Relaxed surfaces of LiMnSe2 (I-42d)

Miller indices refer to the conventional cell with roughly a = 5.8 Å, c = 11.1 Å. A slab's termination, or an adsorbate's site, needn't be the most stable one. Unless it was free, the lattice is the bulk crystal's, which may come from another functional.

A (101) slab (8 Li, 8 Mn and 16 Se atoms, net moment 32 μB), relaxed in r2SCAN:
32
Lattice="5.9112 0 0 0 12.4019 0 0 0 24.6731" pbc="T T F"
Se 4.478 11.302 7.5
Li 3.496 1.234 7.893
Li 5.518 9.039 8.121
Se 4.479 6.753 8.352
Se 1.217 0.126 8.556
Mn 2.942 11.026 9.237
Se 4.574 2.787 9.529
Mn 5.598 4.994 9.57
Se 1.587 9.094 9.678
Mn 3.003 7.17 10.234
Mn 0.018 0.97 10.554
Se 1.589 5.347 11.021
Se 4.328 11.545 11.111
Li 3.123 3.336 11.56
Li 5.797 9.501 11.578
Se 4.362 7.501 12.225
Se 1.407 1.662 12.448
Li 0.168 5.827 13.113
Li 2.841 12.064 13.095
Se 1.373 10.02 13.562
Se 4.544 3.816 13.652
Mn 2.973 8.193 14.119
Mn 0.047 1.993 14.439
Se 4.543 0.069 14.995
Mn 2.642 4.168 15.103
Se 1.618 6.376 15.144
Mn 5.897 10.539 15.436
Se 4.173 9.037 16.117
Se 1.523 2.409 16.321
Li 2.563 0.123 16.552
Li 0.541 7.928 16.78
Se 1.522 10.263 17.173

A (101) slab (4 Li, 4 Mn and 8 Se atoms, net moment 16 μB), relaxed in r2SCAN with the first 6 atoms held:
16
Lattice="5.9112 0 0 -2.9556 6.2009 0 0 0 23.9189" pbc="T T F"
Li 0 0 10.283
Se 1.359 4.299 10.933
Li 2.956 2.396 11.582
Se 1.478 0.437 12.337
Mn 0 4.792 12.881
Se -1.359 2.89 13.531
Se 1.614 3.876 7.355
Se -1.484 5.805 8.187
Mn 2.424 1.816 8.264
Mn -0.075 4.032 9.001
Se 4.473 2.048 9.52
Mn -0.19 0.761 14.127
Li 2.267 2.551 14.667
Se 1.429 5.049 14.828
Li -1.047 4.858 15.633
Se 0.987 0.944 16.125

A (213) slab (10 Li, 10 Mn and 20 Se atoms, net moment 40 μB), relaxed in r2SCAN with the first 15 atoms held:
40
Lattice="6.8693 0 0 2.5434 12.9709 0 0 0 24.6157" pbc="T T F"
Mn 5.978 10.95 10.528
Se 5.839 2.331 10.752
Li 0 0 11.062
Se 2.302 4.317 11.416
Li 3.435 2.02 11.597
Se 5.737 6.175 11.907
Mn 6.869 4.041 12.131
Se 2.404 8.23 12.312
Mn 3.435 6.061 12.666
Se 5.839 10.413 12.89
Li 6.869 8.082 13.2
Se 9.171 12.399 13.553
Li 3.435 10.102 13.735
Se 3.193 1.286 14.045
Mn 6.869 12.123 14.269
Se 2.465 3.043 7.497
Se 5.963 0.122 7.779
Se 5.892 3.492 7.8
Li 3.669 11.564 8.346
Mn 4.299 1.817 8.526
Mn 0.631 1.884 8.599
Se 1.539 7.335 8.69
Li 2.323 5.026 9.022
Se 4.779 9.395 9.02
Se 2.491 0.384 9.748
Li 6.115 7.337 9.684
Se 8.346 11.025 9.89
Mn 2.618 8.88 10.012
Se 6.849 3.381 14.481
Mn 0.88 1.163 14.753
Se 3.495 5.413 15.088
Li 4.479 3.109 15.154
Li 1.089 5.321 15.537
Mn 4.47 7.511 15.778
Se 6.901 7.522 15.751
Mn 7.938 9.627 16.294
Se 3.505 9.65 16.327
Se 7.104 11.841 16.715
Se 0.161 0.711 16.877
Li 4.513 11.888 16.855

A (001) slab (4 Li, 4 Mn and 8 Se atoms, net moment 18 μB), relaxed in r2SCAN with the first 8 atoms held:
16
Lattice="5.9112 0 0 0 5.9112 0 0 0 23.8196" pbc="T T F"
Mn 2.956 0 9.866
Li 0 2.956 9.866
Se 4.433 1.359 11.228
Se 1.478 4.553 11.228
Mn 0 0 12.591
Li 2.956 2.956 12.591
Se 1.359 1.478 13.954
Se 4.553 4.433 13.954
Se 1.53 1.466 8.403
Se 4.381 4.445 8.403
Li 0 0 9.54
Mn 2.956 2.956 9.6
Li 2.956 0 15.382
Mn 0 2.956 15.353
Se 3.88 2.234 16.691
Se 2.031 3.677 16.691

A (112) slab (8 Li, 8 Mn and 16 Se atoms, net moment 32 μB), relaxed in r2SCAN with the first 16 atoms held:
32
Lattice="6.8693 0 0 0 8.3598 0 0 0 25.1271" pbc="T T F"
Se 0.752 2.174 10.457
Se 4.187 8.276 10.457
Se 4.084 4.264 10.591
Se 0.65 6.186 10.591
Li 1.782 0 11.353
Li 5.217 2.09 11.353
Mn 1.782 4.18 11.353
Mn 5.217 6.27 11.353
Se 1.643 4.096 13.774
Se 5.078 6.354 13.774
Se 1.541 0.084 13.908
Se 4.976 2.006 13.908
Mn 6.108 0 14.67
Mn 2.674 2.09 14.67
Li 6.108 4.18 14.67
Li 2.674 6.27 14.67
Se 6.862 4.067 7.307
Se 3.428 6.383 7.307
Se 6.462 0.184 7.359
Se 3.027 1.906 7.359
Li 4.391 4.086 8.008
Li 0.956 6.364 8.008
Mn 0.784 2.1 8.096
Mn 4.218 8.35 8.096
Se 6.027 0.011 17.176
Se 2.592 2.079 17.176
Se 6.04 4.086 17.302
Mn 3.641 4.218 17.291
Mn 0.206 6.232 17.291
Se 2.606 6.363 17.302
Li 3.717 0.059 17.806
Li 0.282 2.031 17.806

A (114) slab (10 Li, 10 Mn and 20 Se atoms, net moment 42 μB), relaxed in r2SCAN with the first 16 atoms held:
40
Lattice="8.3598 0 0 4.1799 9.98 0 0 0 24.6459" pbc="T T F"
Se 2.006 2.304 10.565
Li 6.27 9.718 10.611
Mn 10.45 9.718 10.611
Se 6.354 2.163 10.657
Se 4.264 5.543 11.706
Li 4.18 2.978 11.752
Mn 8.36 2.978 11.752
Se 8.276 5.402 11.798
Se 10.365 8.782 12.848
Mn 6.27 6.217 12.894
Li 10.45 6.217 12.894
Se 6.354 8.641 12.94
Se 8.444 2.042 13.989
Li 4.18 9.456 14.035
Mn 8.36 9.456 14.035
Se 4.096 1.901 14.081
Se 4.039 3.201 7.469
Se 8.287 3.986 7.659
Se 6.144 6.539 8.235
Se 10.702 6.292 8.393
Mn 2.063 3.959 8.584
Li 8.284 1.708 8.788
Li 6.024 4.096 8.877
Mn 4.134 1.531 9.153
Se 8.426 9.131 9.377
Se 4.143 9.179 9.403
Li 8.351 6.423 9.464
Mn 4.318 6.798 9.591
Mn 2.056 2.816 15.147
Li 6.3 2.79 15.164
Se 6.342 5.295 15.173
Se 10.479 5.259 15.264
Mn 4.221 6.309 15.724
Li 8.408 6.363 16.111
Se 4.391 8.575 16.512
Se 8.527 8.839 16.471
Mn 10.713 9.828 16.841
Li 6.355 9.952 17.022
Se 1.198 2.318 17.447
Se 7.207 2.1 17.59

A (103) slab (16 Li, 16 Mn and 32 Se atoms, net moment 68 μB), relaxed in r2SCAN with the first 26 atoms held:
64
Lattice="5.9112 0 0 0 20.817 0 0 0 26.6635" pbc="T T F"
Se 1.478 5.063 11.072
Se 4.433 15.472 11.072
Li 2.956 7.137 11.397
Li 0 17.546 11.397
Se 1.359 9.11 11.784
Se 4.314 19.519 11.784
Li 0 0.674 12.171
Li 2.956 11.083 12.171
Se 4.433 2.748 12.495
Se 1.478 13.157 12.495
Mn 0 4.62 12.945
Mn 2.956 15.028 12.945
Se 4.553 6.592 13.332
Se 1.597 17.001 13.332
Mn 0 8.565 13.719
Mn 2.956 18.973 13.719
Se 1.478 0.028 14.168
Se 4.433 10.436 14.168
Li 2.956 2.102 14.493
Li 0 12.51 14.493
Se 1.359 4.074 14.88
Se 4.314 14.483 14.88
Li 2.956 6.047 15.267
Li 0 16.456 15.267
Se 1.478 8.121 15.591
Se 4.433 18.53 15.591
Se 2.397 5.115 7.291
Se 4.158 20.422 7.835
Se 1.647 9.573 7.882
Mn 2.74 7.459 8.033
Li 5.307 1.785 8.072
Se 4 3.936 8.62
Li 2.608 11.813 8.635
Se 1.142 13.849 8.738
Li 0.177 5.406 8.946
Se 1.363 18.081 9.359
Se 4.657 7.481 9.476
Li 2.454 15.796 9.537
Mn 5.702 19.88 9.573
Mn 0.07 9.517 9.752
Mn 2.78 20.047 9.817
Se 1.196 1.194 9.948
Se 4.576 11.482 10.207
Mn 2.822 3.078 10.667
Mn 5.839 13.501 10.662
Mn 2.883 10.092 16.001
Mn 5.778 20.515 15.996
Se 1.62 12.111 16.456
Se 4.152 1.581 16.715
Mn 5.735 3.546 16.847
Mn 3.026 14.076 16.912
Mn 2.746 3.713 17.09
Li 5.409 7.796 17.126
Se 1.702 16.112 17.188
Se 4.319 5.512 17.305
Li 3.133 18.187 17.718
Se 4.098 9.744 17.925
Li 5.564 11.78 18.028
Se 1.045 19.657 18.044
Li 2.351 0.991 18.592
Mn 5.695 16.133 18.631
Se 1.203 3.171 18.828
Se 4.603 14.02 18.782
Se 5.352 18.478 19.372

A (312) slab (12 Li, 12 Mn and 24 Se atoms, net moment 48 μB), relaxed in r2SCAN with the first 20 atoms held:
48
Lattice="6.8693 0 0 3.565 15.682 0 0 0 24.8181" pbc="T T F"
Se 1.133 1.804 10.463
Se 1.921 5.838 10.534
Se 3.806 13.476 10.605
Se 2.813 9.668 10.676
Li 0 0 11.896
Li 0.891 3.92 11.896
Mn 1.782 7.841 11.896
Mn 2.674 11.761 11.896
Se 7.241 12.451 12.231
Se 4.465 0.803 12.302
Se 5.356 4.634 12.445
Se 6.35 8.441 12.373
Mn 4.326 2.806 13.664
Mn 5.217 6.727 13.664
Li 6.108 10.647 13.664
Li 7 14.568 13.664
Se 2.915 7.417 13.999
Se 2.024 3.407 14.142
Se 3.704 11.45 14.07
Se 4.595 15.281 14.213
Se 1.202 3.997 7.138
Mn 7.474 5.79 8.546
Mn 6.777 2.641 8.594
Se 5.791 7.358 8.692
Se 6.56 11.212 8.727
Se 4.434 3 8.833
Li 8.786 12.655 8.97
Se 7.249 14.733 9.031
Li 7.787 9.058 9.061
Li 4.441 5.385 10.05
Mn 3.484 1.186 10.124
Li 5.25 9.412 10.168
Mn 6.114 12.975 10.182
Li 8.107 5.709 14.781
Mn 0.651 1.743 15.33
Mn 3.274 13.499 15.396
Li 3.221 9.498 15.611
Se 5.18 1.886 15.713
Se 7.641 10.18 15.668
Se 5.902 6.088 15.954
Se 7.746 13.691 15.968
Mn 6.295 8.382 16.428
Li 3.239 3.298 16.477
Mn 6.197 11.864 16.672
Li 5.842 15.207 16.672
Se 1.522 1.814 17.463
Se 4.396 13.246 17.517
Se 4.928 9.92 17.575

A (111) slab (12 Li, 12 Mn and 24 Se atoms, net moment 50 μB), relaxed in r2SCAN with the first 18 atoms held:
48
Lattice="8.3598 0 0 -4.1799 11.6762 0 0 0 25.8314" pbc="T T F"
Se 0.084 2.051 10.886
Se 4.096 1.991 11.043
Mn 2.09 3.293 11.452
Li 6.27 3.293 11.452
Se 2.006 10.434 11.861
Se -2.006 10.374 12.019
Li 0 0 12.428
Mn 4.18 0 12.428
Se 4.264 7.141 12.837
Se -0.084 7.08 12.994
Mn -2.09 8.383 13.404
Li 2.09 8.383 13.404
Se 2.006 3.848 13.813
Se 6.354 3.787 13.97
Mn 0 5.09 14.379
Li 4.18 5.09 14.379
Se 4.264 0.554 14.788
Se -0.084 0.494 14.946
Se 7.229 3.135 7.4
Se 1.775 0.745 7.767
Se 5.774 0.257 8.253
Li 1.324 3.346 8.298
Li -2.687 9.893 8.265
Mn -0.366 1.169 8.607
Mn 5.427 2.703 8.954
Se 3.664 8.522 9.077
Se -0.497 8.993 9.245
Li -0.81 11.615 9.512
Mn 1.702 9.774 9.573
Se 5.788 5.046 9.687
Se 1.889 5.198 9.922
Li -0.326 6.582 10.394
Mn 3.911 6.499 10.464
Li 2.03 1.761 15.301
Mn 6.288 1.754 15.318
Se -2.02 8.713 15.839
Se 2.346 9.034 16.05
Mn 4.484 10.236 16.365
Li 0.013 10.263 16.412
Mn 2.233 6.694 16.713
Se 0.158 5.39 16.851
Li -2.05 6.499 16.914
Se 4.192 5.275 17.024
Mn 4.132 2.872 17.443
Se 6.137 1.525 17.722
Li -0.279 3.073 17.667
Se -2.172 11.216 17.908
Se 1.924 1.903 17.983
